Relaxed structures: R-3m Bi(01-15) on Fm-3m Cu(100)

2 cells of Bi(01-15) on 11 of Cu(100), with [12-3-1] along [01-2]; the film is strained by +1.7% and −0.6% in the plane and −0.2% along its normal. The learned potential PET-MAD placed the film on the substrate, for up to three pairs of terminations. DFT then relaxed up to 6 Å on each side of the interface, with the rest of the substrate held and the rest of the film rigid, and the same atoms of each slab alone.

The interface (Bi24Cu77), relaxed in r2SCAN+rVV10:
101
Lattice="2.5239 7.5718 0 -7.5718 5.0479 0 0 0 36" pbc="T T F"
Cu -2.524 2.523 6.533
Cu 0 2.523 6.533
Cu -5.048 5.047 6.533
Cu -2.524 5.047 6.533
Cu 0 5.047 6.533
Cu -5.048 7.571 6.533
Cu -2.524 7.57 6.533
Cu 0 7.57 6.533
Cu 2.524 7.571 6.533
Cu -5.048 10.095 6.533
Cu -2.524 10.095 6.533
Cu -1.263 1.261 8.251
Cu -3.787 3.784 8.251
Cu -1.263 3.784 8.251
Cu 1.261 3.784 8.251
Cu -6.311 6.308 8.251
Cu -3.787 6.308 8.251
Cu -1.263 6.308 8.251
Cu 1.261 6.308 8.251
Cu -3.787 8.832 8.251
Cu -1.263 8.832 8.251
Cu -3.787 11.356 8.251
Cu 0.001 0.001 10.029
Cu -2.523 2.525 10.029
Cu 0.001 2.525 10.029
Cu -5.047 5.049 10.029
Cu -2.523 5.049 10.029
Cu 0.001 5.049 10.029
Cu -5.047 7.573 10.029
Cu -2.523 7.573 10.029
Cu 0.001 7.573 10.029
Cu -5.047 10.097 10.029
Cu -2.523 10.097 10.029
Cu -1.262 1.262 11.782
Cu -3.786 3.786 11.782
Cu -1.262 3.786 11.782
Cu 1.262 3.786 11.782
Cu -6.31 6.31 11.782
Cu -3.786 6.31 11.782
Cu -1.262 6.31 11.782
Cu 1.262 6.31 11.782
Cu -3.786 8.834 11.782
Cu -1.262 8.834 11.782
Cu -3.786 11.358 11.782
Cu -2.524 2.526 13.57
Cu 0.01 2.523 13.566
Cu -2.517 5.048 13.566
Cu -5.045 5.055 13.563
Cu 0.004 5.05 13.559
Cu -5.045 7.572 13.574
Cu -2.53 7.571 13.555
Cu -0.009 7.572 13.571
Cu 2.521 7.569 13.567
Cu -5.046 10.097 13.573
Cu -2.535 10.102 13.569
Cu -1.258 1.264 15.342
Cu -3.791 3.804 15.336
Cu -1.237 3.788 15.341
Cu -1.274 6.303 15.34
Cu 1.262 6.311 15.347
Cu -6.306 8.839 15.345
Cu -1.288 8.829 15.328
Cu -6.308 6.3 15.355
Cu -3.778 6.319 15.351
Cu -3.788 8.827 15.357
Cu -3.785 11.377 15.361
Cu -0.07 7.518 17.039
Cu -2.546 2.557 17.055
Cu 0.005 2.559 17.103
Cu -4.991 5.086 17.132
Cu -2.47 5.083 17.095
Cu -5.036 7.598 17.127
Cu -2.493 10.049 17.093
Cu -5.074 10.081 17.091
Cu 0.021 5.046 17.153
Cu -2.555 7.567 17.186
Cu 2.485 7.58 17.151
Bi 0.701 8.681 19.232
Bi -3.76 11.149 19.19
Bi -6.311 6.696 19.376
Bi -3.141 3.958 19.458
Bi -3.17 7.29 20.318
Bi 0.301 4.627 20.643
Bi -0.454 7.355 21.794
Bi -4.391 9.724 21.795
Bi -3.573 3.101 22.7
Bi -7.267 5.586 22.724
Bi -4.258 6.022 23.16
Bi -0.598 3.377 23.364
Bi -1.123 6.568 24.937
Bi -4.909 9.092 24.937
Bi 1.835 6.9 25.685
Bi -1.951 9.424 25.685
Bi -1.085 2.637 26.875
Bi -4.871 5.161 26.875
Bi -1.938 5.453 27.651
Bi -5.724 7.977 27.651
Bi 1.474 6.317 28.734
Bi -2.312 8.841 28.734
Bi -1.923 1.539 29.577
Bi -5.709 4.063 29.577

The strained slab of R-3m Bi(01-15) alone (Bi24), relaxed in r2SCAN+rVV10:
24
Lattice="2.5239 7.5718 0 -7.5718 5.0479 0 0 0 24" pbc="T T F"
Bi 0.281 8.479 6.626
Bi -3.505 11.003 6.626
Bi -3.093 3.722 7.418
Bi -6.879 6.246 7.419
Bi 0.36 4.619 8.517
Bi -3.426 7.143 8.517
Bi -0.499 7.394 9.346
Bi -4.285 9.918 9.347
Bi -3.439 3.138 10.44
Bi -7.225 5.661 10.44
Bi -0.469 3.461 11.195
Bi -4.255 5.985 11.195
Bi -1.119 6.625 12.738
Bi -4.905 9.149 12.738
Bi 1.839 6.957 13.486
Bi -1.947 9.481 13.486
Bi -1.081 2.694 14.675
Bi -4.867 5.218 14.675
Bi -1.934 5.51 15.451
Bi -5.72 8.034 15.451
Bi 1.478 6.374 16.535
Bi -2.308 8.898 16.535
Bi -1.919 1.596 17.378
Bi -5.705 4.12 17.378
